Relaxed point defects in Ca4CN4 (Pnma)

Each is one defect in a periodic cell, named by the atoms that it adds and removes. Nearby atoms may have rearranged, and its site needn't be the most stable one. Unless it was free, the lattice is the bulk crystal's, which may come from another functional.

One N vacancy (C12Ca48N47, charge +3), relaxed in r2SCAN:
107
Lattice="0 -10.6664 0 -11.4138 0 0 0 0 -13.8412" pbc="T T T"
Ca -1.374 -9.781 -13.315
Ca -1.379 -6.218 -13.3
Ca -1.379 -2.672 -13.297
N -8.383 -9.778 -13.224
N -8.355 -6.226 -13.221
N -8.356 -2.664 -13.22
C -7.318 -9.778 -12.594
C -7.298 -6.227 -12.581
C -7.299 -2.663 -12.581
Ca -4.306 -8.006 -12.302
Ca -4.312 -4.446 -12.286
Ca -4.303 -0.884 -12.298
N -0.011 -8 -12.241
N -0.009 -4.447 -12.237
N -0.009 -0.89 -12.24
N -6.244 -9.778 -11.975
N -6.232 -6.231 -11.943
N -6.232 -2.66 -11.944
Ca -10.156 -9.778 -11.433
Ca -10.145 -6.218 -11.429
Ca -10.147 -2.674 -11.43
N -3.073 -9.775 -11.328
N -3.063 -6.236 -11.329
N -3.066 -2.658 -11.329
Ca -1.628 -8.005 -10.545
Ca -1.634 -4.444 -10.547
Ca -1.631 -0.886 -10.547
Ca -7.342 -7.977 -10.25
Ca -7.344 -4.444 -10.227
Ca -7.344 -0.914 -10.246
N -8.771 -9.776 -9.434
N -8.762 -6.237 -9.424
Ca -4.477 -6.221 -9.383
N -8.764 -2.655 -9.424
Ca -4.474 -2.668 -9.385
Ca -4.456 -9.782 -9.341
N -0.527 -6.219 -8.758
N -0.528 -2.673 -8.759
N -0.542 -9.779 -8.741
Ca -10.059 -7.975 -8.488
Ca -10.024 -4.445 -8.476
N -5.72 -4.443 -8.506
Ca -10.057 -0.915 -8.488
N -5.737 -8.025 -8.438
N -5.732 -0.867 -8.436
C -1.63 -9.778 -8.152
C -1.608 -6.21 -8.159
C -1.607 -2.681 -8.159
Ca -7.261 -9.78 -7.641
N -2.705 -9.777 -7.535
Ca -7.104 -6.216 -7.455
N -2.681 -6.195 -7.544
Ca -7.106 -2.668 -7.457
N -2.681 -2.695 -7.542
Ca -4.173 -7.833 -6.498
Ca -4.171 -1.058 -6.496
Ca -4.31 -4.448 -6.426
N -8.718 -8.063 -6.257
N -8.706 -4.444 -6.284
N -8.714 -0.826 -6.255
C -9.807 -8.027 -5.667
C -9.789 -4.445 -5.691
C -9.805 -0.863 -5.668
Ca -1.377 -9.779 -5.408
Ca -1.36 -6.189 -5.358
Ca -1.36 -2.701 -5.356
N -5.68 -6.287 -5.301
N -5.68 -2.605 -5.302
N -10.902 -7.992 -5.089
N -10.885 -4.445 -5.108
N -10.901 -0.898 -5.093
Ca -7.037 -7.902 -4.457
Ca -6.942 -4.448 -4.497
Ca -7.033 -0.986 -4.453
N -2.705 -8.044 -4.431
N -2.643 -4.445 -4.401
N -2.704 -0.848 -4.429
Ca -4.075 -6.227 -3.592
Ca -4.074 -2.666 -3.593
Ca -9.786 -9.78 -3.311
Ca -3.805 -9.779 -3.328
Ca -9.792 -6.195 -3.308
Ca -9.795 -2.695 -3.31
N -8.332 -7.997 -2.564
N -8.329 -4.443 -2.557
N -8.333 -0.896 -2.561
Ca -1.211 -7.968 -2.428
Ca -1.269 -4.446 -2.381
Ca -1.208 -0.924 -2.424
N -5.218 -8.016 -1.89
N -5.184 -4.446 -1.868
N -5.219 -0.878 -1.892
N -11.41 -9.778 -1.64
N -11.379 -6.219 -1.62
N -11.38 -2.674 -1.62
Ca -7.127 -9.779 -1.514
Ca -7.095 -6.197 -1.546
Ca -7.096 -2.693 -1.544
C -4.137 -7.998 -1.274
C -4.139 -0.893 -1.275
C -4.107 -4.445 -1.247
N -3.052 -8.01 -0.688
N -3.054 -0.878 -0.688
N -3.043 -4.444 -0.624
Ca -10.043 -7.994 -0.502
Ca -10.039 -4.446 -0.505
Ca -10.045 -0.896 -0.502

One N vacancy (C12Ca48N47, charge +1), relaxed in r2SCAN:
107
Lattice="0 -10.6664 0 -11.4138 0 0 0 0 -13.8412" pbc="T T T"
N -8.359 -9.778 -13.263
Ca -1.362 -9.779 -13.301
Ca -1.372 -6.225 -13.296
Ca -1.371 -2.664 -13.296
N -8.357 -6.219 -13.24
N -8.357 -2.67 -13.239
C -7.298 -9.778 -12.63
C -7.295 -6.22 -12.609
C -7.295 -2.67 -12.608
Ca -4.301 -8.005 -12.272
Ca -4.3 -4.446 -12.266
Ca -4.3 -0.885 -12.273
N -11.408 -8.004 -12.228
N -0.007 -4.445 -12.232
N -11.407 -0.887 -12.228
N -6.228 -9.778 -12.002
N -6.224 -6.222 -11.983
N -6.224 -2.669 -11.982
Ca -10.119 -9.78 -11.462
Ca -10.127 -6.22 -11.459
Ca -10.128 -2.669 -11.46
N -3.056 -9.778 -11.294
N -3.052 -6.224 -11.301
N -3.052 -2.667 -11.301
Ca -1.611 -8.003 -10.536
Ca -1.61 -4.446 -10.534
Ca -1.612 -0.887 -10.535
Ca -7.321 -7.981 -10.257
Ca -7.32 -0.911 -10.256
Ca -7.325 -4.445 -10.241
N -8.753 -9.779 -9.465
N -8.761 -6.223 -9.461
N -8.763 -2.668 -9.462
Ca -4.434 -9.778 -9.313
Ca -4.444 -6.225 -9.341
Ca -4.443 -2.664 -9.342
N -0.533 -9.778 -8.739
N -0.531 -6.218 -8.74
N -0.531 -2.671 -8.741
Ca -10.036 -7.988 -8.523
N -5.728 -8.012 -8.499
Ca -10.019 -4.446 -8.506
N -5.714 -4.446 -8.532
Ca -10.037 -0.903 -8.524
N -5.728 -0.879 -8.499
C -1.613 -9.778 -8.135
C -1.61 -6.22 -8.134
C -1.61 -2.67 -8.134
Ca -7.198 -9.778 -7.604
N -2.683 -9.778 -7.513
Ca -7.097 -6.223 -7.475
N -2.681 -6.221 -7.514
Ca -7.099 -2.67 -7.477
N -2.68 -2.67 -7.514
Ca -4.264 -7.908 -6.422
Ca -4.329 -4.446 -6.387
Ca -4.262 -0.984 -6.421
N -8.768 -8.011 -6.325
N -8.734 -4.446 -6.319
N -8.769 -0.882 -6.326
C -9.837 -8.003 -5.703
C -9.808 -4.445 -5.709
C -9.838 -0.888 -5.703
Ca -1.396 -9.779 -5.351
N -5.691 -6.257 -5.307
Ca -1.391 -6.206 -5.331
Ca -1.391 -2.683 -5.33
N -5.692 -2.635 -5.307
N -10.912 -7.997 -5.086
N -10.893 -4.444 -5.109
N -10.912 -0.892 -5.084
Ca -7.049 -7.936 -4.509
Ca -6.971 -4.445 -4.525
Ca -7.051 -0.956 -4.508
N -2.687 -8.023 -4.391
N -2.659 -4.445 -4.376
N -2.688 -0.868 -4.391
Ca -4.094 -6.226 -3.587
Ca -4.093 -2.664 -3.587
Ca -3.972 -9.779 -3.461
Ca -9.789 -9.778 -3.33
Ca -9.802 -6.205 -3.316
Ca -9.804 -2.686 -3.315
N -8.357 -7.987 -2.566
N -8.349 -4.445 -2.557
N -8.356 -0.904 -2.567
Ca -1.241 -7.998 -2.408
Ca -1.287 -4.444 -2.376
Ca -1.241 -0.895 -2.409
N -5.19 -4.446 -1.854
N -5.185 -7.97 -1.778
N -5.185 -0.923 -1.774
N -11.386 -9.778 -1.625
Ca -7.091 -9.778 -1.612
N -11.4 -6.217 -1.619
Ca -7.108 -6.216 -1.573
N -11.4 -2.674 -1.618
Ca -7.108 -2.675 -1.572
C -4.09 -7.981 -1.196
C -4.116 -4.445 -1.231
C -4.089 -0.91 -1.194
N -3.001 -8.01 -0.614
N -3.052 -4.444 -0.605
N -3 -0.878 -0.614
Ca -10.025 -7.996 -0.547
Ca -10.037 -4.445 -0.536
Ca -10.025 -0.895 -0.548

One N vacancy (C12Ca48N47, charge -1), relaxed in r2SCAN:
107
Lattice="0 -10.6664 0 -11.4138 0 0 0 0 -13.8412" pbc="T T T"
N -8.537 -9.777 -13.361
Ca -1.35 -9.778 -13.315
Ca -1.354 -6.225 -13.308
Ca -1.355 -2.664 -13.308
N -8.353 -6.215 -13.229
N -8.353 -2.674 -13.23
C -7.284 -6.205 -12.609
C -7.284 -2.684 -12.61
C -7.778 -9.784 -12.378
Ca -4.288 -7.985 -12.304
Ca -4.292 -4.445 -12.274
Ca -4.288 -0.904 -12.303
N -0.022 -7.999 -12.215
N -11.411 -4.445 -12.224
N -0.021 -0.89 -12.217
N -6.206 -6.196 -11.998
N -6.205 -2.694 -12
Ca -10.126 -6.231 -11.457
Ca -10.126 -2.659 -11.458
Ca -10.117 -9.777 -11.405
N -3.069 -9.777 -11.32
N -3.037 -6.216 -11.314
N -3.037 -2.673 -11.315
Ca -1.617 -7.997 -10.527
Ca -1.607 -4.444 -10.53
Ca -1.618 -0.892 -10.529
Ca -7.376 -8.091 -10.276
Ca -7.375 -0.797 -10.276
Ca -7.33 -4.444 -10.247
N -8.769 -6.233 -9.469
N -8.77 -2.655 -9.47
Ca -4.469 -6.237 -9.361
Ca -4.469 -2.652 -9.362
N -8.808 -9.777 -9.27
Ca -4.417 -9.778 -9.307
N -0.55 -9.777 -8.76
N -0.536 -6.211 -8.731
N -0.536 -2.675 -8.73
N -5.728 -4.444 -8.551
N -5.733 -8.012 -8.549
Ca -10.017 -4.444 -8.523
N -5.733 -0.878 -8.548
Ca -10.027 -7.994 -8.444
Ca -10.027 -0.895 -8.444
C -1.621 -9.777 -8.136
C -1.628 -6.217 -8.143
C -1.628 -2.671 -8.142
Ca -7.105 -9.777 -7.453
N -2.681 -9.778 -7.502
Ca -7.092 -6.245 -7.487
N -2.706 -6.225 -7.541
N -2.706 -2.666 -7.541
Ca -7.091 -2.644 -7.486
Ca -4.337 -7.999 -6.391
Ca -4.346 -4.445 -6.411
Ca -4.338 -0.889 -6.391
N -8.72 -7.968 -6.261
N -8.752 -4.444 -6.342
N -8.719 -0.923 -6.261
C -9.797 -7.984 -5.659
C -9.813 -4.444 -5.709
C -9.796 -0.905 -5.659
Ca -1.398 -6.22 -5.365
Ca -1.397 -2.668 -5.365
N -5.682 -9.777 -5.315
Ca -1.388 -9.777 -5.338
N -5.697 -6.22 -5.318
N -5.697 -2.669 -5.318
N -10.888 -7.998 -5.069
N -10.884 -4.444 -5.084
N -10.888 -0.89 -5.069
Ca -6.943 -8.007 -4.469
Ca -6.988 -4.444 -4.545
Ca -6.941 -0.881 -4.469
N -2.636 -7.994 -4.403
N -2.633 -4.444 -4.395
N -2.636 -0.896 -4.403
Ca -4.082 -9.778 -3.622
Ca -4.082 -6.216 -3.636
Ca -4.084 -2.672 -3.636
Ca -9.736 -9.778 -3.28
Ca -9.775 -6.226 -3.3
Ca -9.776 -2.662 -3.301
N -8.342 -7.986 -2.503
N -8.341 -4.443 -2.539
N -8.342 -0.902 -2.503
Ca -1.256 -7.994 -2.42
Ca -1.257 -4.444 -2.407
Ca -1.256 -0.894 -2.42
N -5.139 -7.968 -1.914
N -5.139 -0.92 -1.916
N -5.158 -4.444 -1.838
N -11.407 -9.777 -1.642
N -11.392 -6.217 -1.617
Ca -7.085 -6.224 -1.57
N -11.392 -2.672 -1.618
Ca -7.084 -2.663 -1.57
Ca -7.047 -9.778 -1.394
C -4.076 -7.98 -1.277
C -4.077 -0.909 -1.277
C -4.079 -4.444 -1.227
N -3.019 -7.98 -0.635
N -3.012 -4.445 -0.605
N -3.021 -0.91 -0.634
Ca -10.029 -8.02 -0.537
Ca -10.022 -4.445 -0.54
Ca -10.031 -0.868 -0.538

One N vacancy (C12Ca48N47, charge +2, atomic moments summing to 0.3 μB), loosely relaxed in r2SCAN:
107
Lattice="0 -10.6664 0 -11.4138 0 0 0 0 -13.8412" pbc="T T T"
Ca -1.375 -9.778 -13.306
Ca -1.373 -6.222 -13.3
Ca -1.374 -2.668 -13.3
N -8.372 -9.778 -13.235
N -8.356 -6.225 -13.231
N -8.357 -2.664 -13.231
C -7.31 -9.778 -12.602
C -7.298 -6.227 -12.594
C -7.298 -2.663 -12.595
Ca -4.304 -8.012 -12.285
Ca -4.311 -4.446 -12.275
Ca -4.304 -0.879 -12.284
N -0.007 -8.001 -12.238
N -0.013 -4.445 -12.24
N -0.007 -0.89 -12.239
N -6.237 -9.779 -11.979
N -6.23 -6.229 -11.962
N -6.23 -2.661 -11.962
Ca -10.138 -9.778 -11.454
Ca -10.141 -6.217 -11.441
Ca -10.142 -2.674 -11.44
N -3.059 -9.778 -11.308
N -3.059 -6.222 -11.318
N -3.059 -2.669 -11.318
Ca -1.626 -8.003 -10.541
Ca -1.613 -4.446 -10.535
Ca -1.625 -0.888 -10.542
Ca -7.328 -7.976 -10.246
Ca -7.336 -4.445 -10.219
Ca -7.328 -0.916 -10.246
N -8.754 -9.778 -9.448
N -8.759 -6.23 -9.439
Ca -4.462 -6.214 -9.37
N -8.758 -2.661 -9.439
Ca -4.461 -2.676 -9.37
Ca -4.451 -9.779 -9.325
N -0.545 -9.778 -8.731
N -0.533 -6.22 -8.745
N -0.533 -2.67 -8.745
Ca -10.041 -7.987 -8.5
N -5.728 -8.014 -8.469
Ca -10.017 -4.445 -8.491
N -5.719 -4.445 -8.518
Ca -10.041 -0.905 -8.5
N -5.728 -0.878 -8.469
C -1.632 -9.779 -8.139
C -1.613 -6.218 -8.145
C -1.614 -2.673 -8.145
Ca -7.232 -9.78 -7.618
N -2.707 -9.779 -7.523
Ca -7.1 -6.225 -7.46
N -2.687 -6.212 -7.529
Ca -7.101 -2.664 -7.46
N -2.687 -2.679 -7.529
Ca -4.208 -7.86 -6.466
Ca -4.209 -1.031 -6.466
Ca -4.319 -4.447 -6.407
N -8.729 -8.049 -6.284
N -8.718 -4.446 -6.296
N -8.73 -0.843 -6.284
C -9.811 -8.022 -5.683
C -9.796 -4.445 -5.695
C -9.812 -0.868 -5.683
Ca -1.388 -9.778 -5.388
N -5.687 -6.274 -5.298
Ca -1.376 -6.201 -5.345
Ca -1.375 -2.689 -5.345
N -5.685 -2.618 -5.298
N -10.9 -7.995 -5.093
N -10.888 -4.445 -5.105
N -10.9 -0.894 -5.092
Ca -7.038 -7.931 -4.474
Ca -6.952 -4.445 -4.507
Ca -7.038 -0.96 -4.475
N -2.694 -8.037 -4.412
N -2.644 -4.444 -4.395
N -2.693 -0.856 -4.413
Ca -4.082 -6.222 -3.6
Ca -4.083 -2.669 -3.599
Ca -3.916 -9.779 -3.441
Ca -9.803 -9.779 -3.308
Ca -9.797 -6.198 -3.305
Ca -9.795 -2.693 -3.305
N -8.339 -7.991 -2.573
N -8.335 -4.446 -2.56
N -8.34 -0.899 -2.571
Ca -1.227 -7.98 -2.412
Ca -1.284 -4.446 -2.379
Ca -1.227 -0.912 -2.412
N -5.197 -8.007 -1.859
N -5.186 -4.445 -1.858
N -5.198 -0.884 -1.858
N -11.402 -9.778 -1.626
Ca -7.107 -9.778 -1.551
N -11.389 -6.213 -1.62
Ca -7.104 -6.206 -1.558
N -11.388 -2.678 -1.62
Ca -7.105 -2.684 -1.559
C -4.115 -8 -1.249
C -4.112 -4.445 -1.236
C -4.115 -0.89 -1.248
N -3.035 -8.011 -0.652
N -3.035 -0.878 -0.652
N -3.048 -4.444 -0.61
Ca -10.034 -7.994 -0.529
Ca -10.03 -4.446 -0.529
Ca -10.035 -0.895 -0.529

One N vacancy (C12Ca48N47, charge -2, atomic moments summing to 0.4 μB), relaxed in r2SCAN:
107
Lattice="0 -10.6664 0 -11.4138 0 0 0 0 -13.8412" pbc="T T T"
Ca -1.325 -9.78 -13.285
Ca -1.385 -6.231 -13.289
N -8.373 -6.118 -13.277
N -8.371 -2.774 -13.276
Ca -1.386 -2.657 -13.288
C -7.311 -6.163 -12.648
C -7.311 -2.727 -12.645
C -7.666 -9.776 -12.434
N -6.324 -9.779 -12.439
Ca -4.392 -8.1 -12.302
Ca -4.302 -4.443 -12.269
Ca -4.393 -0.791 -12.305
N -0.001 -7.994 -12.241
N -0.005 -4.444 -12.221
N -0.001 -0.896 -12.24
N -6.232 -6.191 -12.04
N -6.232 -2.698 -12.035
Ca -9.939 -9.778 -11.533
Ca -10.106 -6.243 -11.464
Ca -10.105 -2.644 -11.463
N -3.033 -9.777 -11.31
N -3.049 -6.224 -11.316
N -3.048 -2.664 -11.315
Ca -1.607 -8.011 -10.552
Ca -1.604 -0.878 -10.554
Ca -1.614 -4.444 -10.532
Ca -7.336 -8.13 -10.363
Ca -7.336 -0.76 -10.367
Ca -7.326 -4.443 -10.252
N -8.758 -6.226 -9.473
N -8.759 -2.66 -9.474
Ca -4.45 -6.238 -9.354
Ca -4.451 -2.65 -9.355
N -8.781 -9.78 -9.292
Ca -4.422 -9.777 -9.319
N -0.552 -9.777 -8.68
N -0.54 -6.213 -8.731
N -0.541 -2.675 -8.732
Ca -10.007 -8.005 -8.485
N -5.715 -8.003 -8.531
Ca -10.007 -4.443 -8.541
N -5.718 -4.446 -8.543
Ca -10.009 -0.885 -8.483
N -5.716 -0.884 -8.534
C -1.638 -9.777 -8.087
C -1.625 -6.218 -8.132
C -1.626 -2.671 -8.133
Ca -7.102 -9.778 -7.47
N -2.709 -9.777 -7.47
Ca -7.101 -6.261 -7.513
N -2.697 -6.222 -7.517
N -2.697 -2.668 -7.517
Ca -7.102 -2.628 -7.512
Ca -4.35 -8.007 -6.386
Ca -4.357 -4.445 -6.403
Ca -4.348 -0.881 -6.388
N -8.722 -7.977 -6.258
N -8.769 -4.445 -6.349
N -8.719 -0.911 -6.257
C -9.798 -7.989 -5.656
C -9.828 -4.444 -5.715
C -9.797 -0.9 -5.657
N -5.679 -9.778 -5.297
Ca -1.39 -9.78 -5.32
N -5.698 -6.227 -5.304
Ca -1.4 -6.226 -5.345
N -5.696 -2.661 -5.301
Ca -1.4 -2.66 -5.343
N -10.886 -7.996 -5.058
N -10.9 -4.444 -5.089
N -10.885 -0.892 -5.061
Ca -7.01 -4.445 -4.575
Ca -6.941 -8.015 -4.439
N -2.638 -7.995 -4.372
N -2.641 -4.445 -4.386
Ca -6.939 -0.872 -4.437
N -2.64 -0.894 -4.369
Ca -4.09 -9.775 -3.594
Ca -4.093 -6.216 -3.618
Ca -4.088 -2.674 -3.617
Ca -9.78 -6.234 -3.3
Ca -9.782 -2.655 -3.299
Ca -9.707 -9.777 -3.215
N -8.344 -4.445 -2.578
N -8.344 -7.98 -2.46
N -8.346 -0.91 -2.463
Ca -1.256 -8.006 -2.391
Ca -1.269 -4.445 -2.391
Ca -1.258 -0.885 -2.389
N -5.159 -7.959 -1.905
N -5.161 -0.926 -1.912
N -5.162 -4.443 -1.824
N -11.394 -9.777 -1.612
N -11.399 -6.215 -1.623
Ca -7.09 -6.206 -1.572
N -11.402 -2.673 -1.623
Ca -7.092 -2.682 -1.569
C -4.099 -7.981 -1.258
C -4.104 -0.906 -1.26
Ca -7.03 -9.781 -1.167
C -4.082 -4.445 -1.216
N -3.039 -7.993 -0.622
N -3.014 -4.448 -0.596
N -3.045 -0.9 -0.622
Ca -10.013 -7.972 -0.521
Ca -10.039 -4.443 -0.537
Ca -10.012 -0.917 -0.522

One Ca vacancy (C12Ca47N48, charge -1, atomic moments summing to 0.7 μB), loosely relaxed in r2SCAN:
107
Lattice="0 -10.6664 0 -11.4138 0 0 0 0 -13.8412" pbc="T T T"
Ca -1.385 -9.776 -13.308
Ca -1.378 -6.24 -13.307
Ca -1.379 -2.649 -13.306
N -8.379 -6.219 -13.238
N -8.38 -2.67 -13.238
N -8.463 -9.779 -13.089
C -7.346 -9.779 -12.582
C -7.316 -6.215 -12.61
C -7.316 -2.674 -12.61
Ca -4.338 -8.03 -12.298
Ca -4.319 -4.445 -12.261
Ca -4.337 -0.858 -12.298
N -0.032 -7.998 -12.217
N -0.016 -4.444 -12.219
N -0.031 -0.891 -12.219
N -6.241 -9.778 -11.998
N -6.241 -6.209 -11.993
N -6.241 -2.68 -11.993
Ca -10.184 -9.777 -11.384
Ca -10.142 -6.23 -11.449
Ca -10.143 -2.659 -11.448
N -3.06 -9.777 -11.3
N -3.066 -6.222 -11.31
N -3.066 -2.666 -11.312
Ca -1.638 -7.994 -10.531
Ca -1.626 -4.444 -10.536
Ca -1.638 -0.894 -10.531
Ca -7.333 -8.025 -10.235
Ca -7.325 -4.445 -10.219
Ca -7.332 -0.863 -10.235
N -8.771 -6.226 -9.454
N -8.77 -2.662 -9.454
N -8.771 -9.778 -9.4
Ca -4.441 -9.778 -9.325
Ca -4.445 -6.231 -9.331
Ca -4.444 -2.658 -9.332
N -0.519 -9.777 -8.78
N -0.526 -6.218 -8.753
N -0.526 -2.67 -8.754
Ca -10.009 -7.998 -8.462
N -5.718 -8.004 -8.534
Ca -10.019 -4.444 -8.508
N -5.712 -4.445 -8.531
Ca -10.009 -0.891 -8.462
N -5.719 -0.886 -8.534
C -1.592 -9.778 -8.158
C -1.609 -6.22 -8.148
C -1.608 -2.668 -8.148
N -2.656 -9.778 -7.53
N -2.679 -6.224 -7.531
N -2.678 -2.665 -7.531
Ca -7.075 -9.777 -7.419
Ca -7.073 -6.241 -7.438
Ca -7.073 -2.649 -7.438
Ca -4.318 -8.013 -6.37
Ca -4.33 -4.445 -6.398
Ca -4.317 -0.876 -6.372
N -8.69 -8.007 -6.278
N -8.712 -4.444 -6.336
N -8.689 -0.883 -6.276
C -9.778 -8.001 -5.695
C -9.79 -4.444 -5.737
C -9.777 -0.888 -5.692
Ca -1.391 -6.232 -5.357
Ca -1.39 -2.656 -5.357
N -5.654 -9.779 -5.312
Ca -1.396 -9.777 -5.328
N -5.697 -6.223 -5.321
N -5.697 -2.665 -5.321
N -10.884 -4.443 -5.152
N -10.884 -7.995 -5.134
N -10.883 -0.893 -5.13
Ca -6.971 -4.445 -4.498
Ca -6.91 -8.025 -4.41
N -2.632 -8.002 -4.379
N -2.619 -4.444 -4.405
Ca -6.904 -0.865 -4.414
N -2.633 -0.888 -4.379
Ca -4.074 -6.206 -3.639
Ca -4.074 -2.683 -3.639
Ca -4.113 -9.777 -3.542
Ca -9.721 -9.77 -3.271
Ca -9.85 -6.179 -3.338
Ca -9.852 -2.711 -3.337
N -8.482 -7.852 -2.623
N -8.479 -1.037 -2.617
N -8.383 -4.439 -2.531
Ca -1.264 -8.009 -2.383
Ca -1.325 -4.444 -2.369
Ca -1.264 -0.878 -2.385
N -5.093 -7.753 -1.939
N -5.219 -4.445 -1.891
N -5.097 -1.137 -1.939
N -11.371 -9.778 -1.622
Ca -7.111 -6.26 -1.574
N -0.018 -6.209 -1.611
N -0.016 -2.677 -1.613
Ca -7.105 -2.644 -1.567
C -4.068 -7.885 -1.27
C -4.158 -4.444 -1.253
C -4.071 -1.003 -1.271
N -3.032 -8.029 -0.597
N -3.1 -4.444 -0.611
N -3.034 -0.858 -0.599
Ca -9.973 -8.041 -0.543
Ca -10.054 -4.444 -0.544
Ca -9.98 -0.848 -0.537

One C vacancy (C11Ca48N48, charge -4), loosely relaxed in r2SCAN:
107
Lattice="0 -10.6664 0 -11.4138 0 0 0 0 -13.8412" pbc="T T T"
N -8.781 -9.778 -13.532
N -8.319 -6.09 -13.307
N -8.318 -2.799 -13.307
Ca -1.296 -9.777 -13.238
Ca -1.363 -6.251 -13.248
Ca -1.362 -2.638 -13.249
C -7.258 -6.12 -12.676
C -7.257 -2.769 -12.675
Ca -4.286 -8.138 -12.192
N -0.001 -7.936 -12.21
N -11.397 -4.445 -12.231
Ca -4.267 -4.445 -12.195
N -0.002 -0.953 -12.209
Ca -4.286 -0.751 -12.19
N -6.19 -6.149 -12.051
N -6.19 -2.74 -12.049
Ca -9.972 -9.779 -11.628
Ca -10.039 -6.22 -11.524
Ca -10.039 -2.669 -11.525
N -5.757 -9.777 -11.408
N -2.74 -9.777 -11.285
N -3.002 -6.2 -11.221
N -3.001 -2.689 -11.222
Ca -1.526 -8.001 -10.481
Ca -1.56 -4.444 -10.495
Ca -1.527 -0.888 -10.481
Ca -7.182 -8.156 -10.448
Ca -7.181 -0.733 -10.449
Ca -7.295 -4.444 -10.268
N -8.726 -9.778 -9.466
Ca -4.487 -9.779 -9.459
N -8.745 -6.204 -9.511
N -8.745 -2.686 -9.51
Ca -4.408 -6.234 -9.297
Ca -4.409 -2.654 -9.296
N -0.507 -6.203 -8.652
N -0.507 -2.688 -8.653
N -0.489 -9.778 -8.617
Ca -9.953 -8.018 -8.598
Ca -9.992 -4.445 -8.567
Ca -9.953 -0.872 -8.598
N -5.702 -4.445 -8.54
N -5.698 -7.968 -8.443
N -5.699 -0.92 -8.443
C -1.6 -6.206 -8.073
C -1.6 -2.683 -8.074
C -1.587 -9.778 -8.042
Ca -7.075 -9.777 -7.543
N -2.672 -9.777 -7.452
Ca -7.103 -6.261 -7.547
N -2.68 -6.21 -7.472
N -2.68 -2.676 -7.472
Ca -7.101 -2.628 -7.547
N -8.776 -8.003 -6.358
Ca -4.358 -8.025 -6.396
N -8.797 -4.445 -6.364
Ca -4.382 -4.444 -6.374
N -8.776 -0.886 -6.358
Ca -4.359 -0.863 -6.399
C -9.845 -7.994 -5.741
C -9.867 -4.444 -5.748
C -9.845 -0.895 -5.741
N -5.7 -9.778 -5.302
Ca -1.421 -9.777 -5.259
N -5.737 -6.213 -5.295
Ca -1.44 -6.224 -5.302
N -5.736 -2.674 -5.294
Ca -1.439 -2.665 -5.302
N -10.924 -7.983 -5.132
N -10.947 -4.444 -5.141
N -10.924 -0.905 -5.131
Ca -7.064 -4.445 -4.581
Ca -7.02 -8.017 -4.536
Ca -7.021 -0.872 -4.536
N -2.692 -7.99 -4.353
N -2.701 -4.444 -4.364
N -2.693 -0.899 -4.353
Ca -4.151 -9.776 -3.57
Ca -4.151 -6.227 -3.609
Ca -4.151 -2.663 -3.608
Ca -9.783 -9.777 -3.253
Ca -9.861 -6.228 -3.326
Ca -9.861 -2.662 -3.326
N -8.393 -7.934 -2.622
N -8.411 -4.444 -2.6
N -8.394 -0.956 -2.621
Ca -1.341 -7.992 -2.349
Ca -1.37 -4.444 -2.346
Ca -1.341 -0.897 -2.349
N -5.22 -4.444 -1.858
N -5.192 -7.932 -1.839
N -5.192 -0.956 -1.84
N -0.098 -9.778 -1.731
Ca -7.145 -6.227 -1.64
N -0.061 -6.187 -1.642
Ca -7.145 -2.662 -1.64
N -0.061 -2.701 -1.643
Ca -7.204 -9.777 -1.238
C -4.129 -7.962 -1.201
C -4.166 -4.444 -1.206
C -4.129 -0.927 -1.201
N -3.07 -8.002 -0.567
Ca -10.064 -4.444 -0.588
N -3.114 -4.444 -0.559
N -3.071 -0.888 -0.567
Ca -9.99 -8.063 -0.529
Ca -9.99 -0.826 -0.527
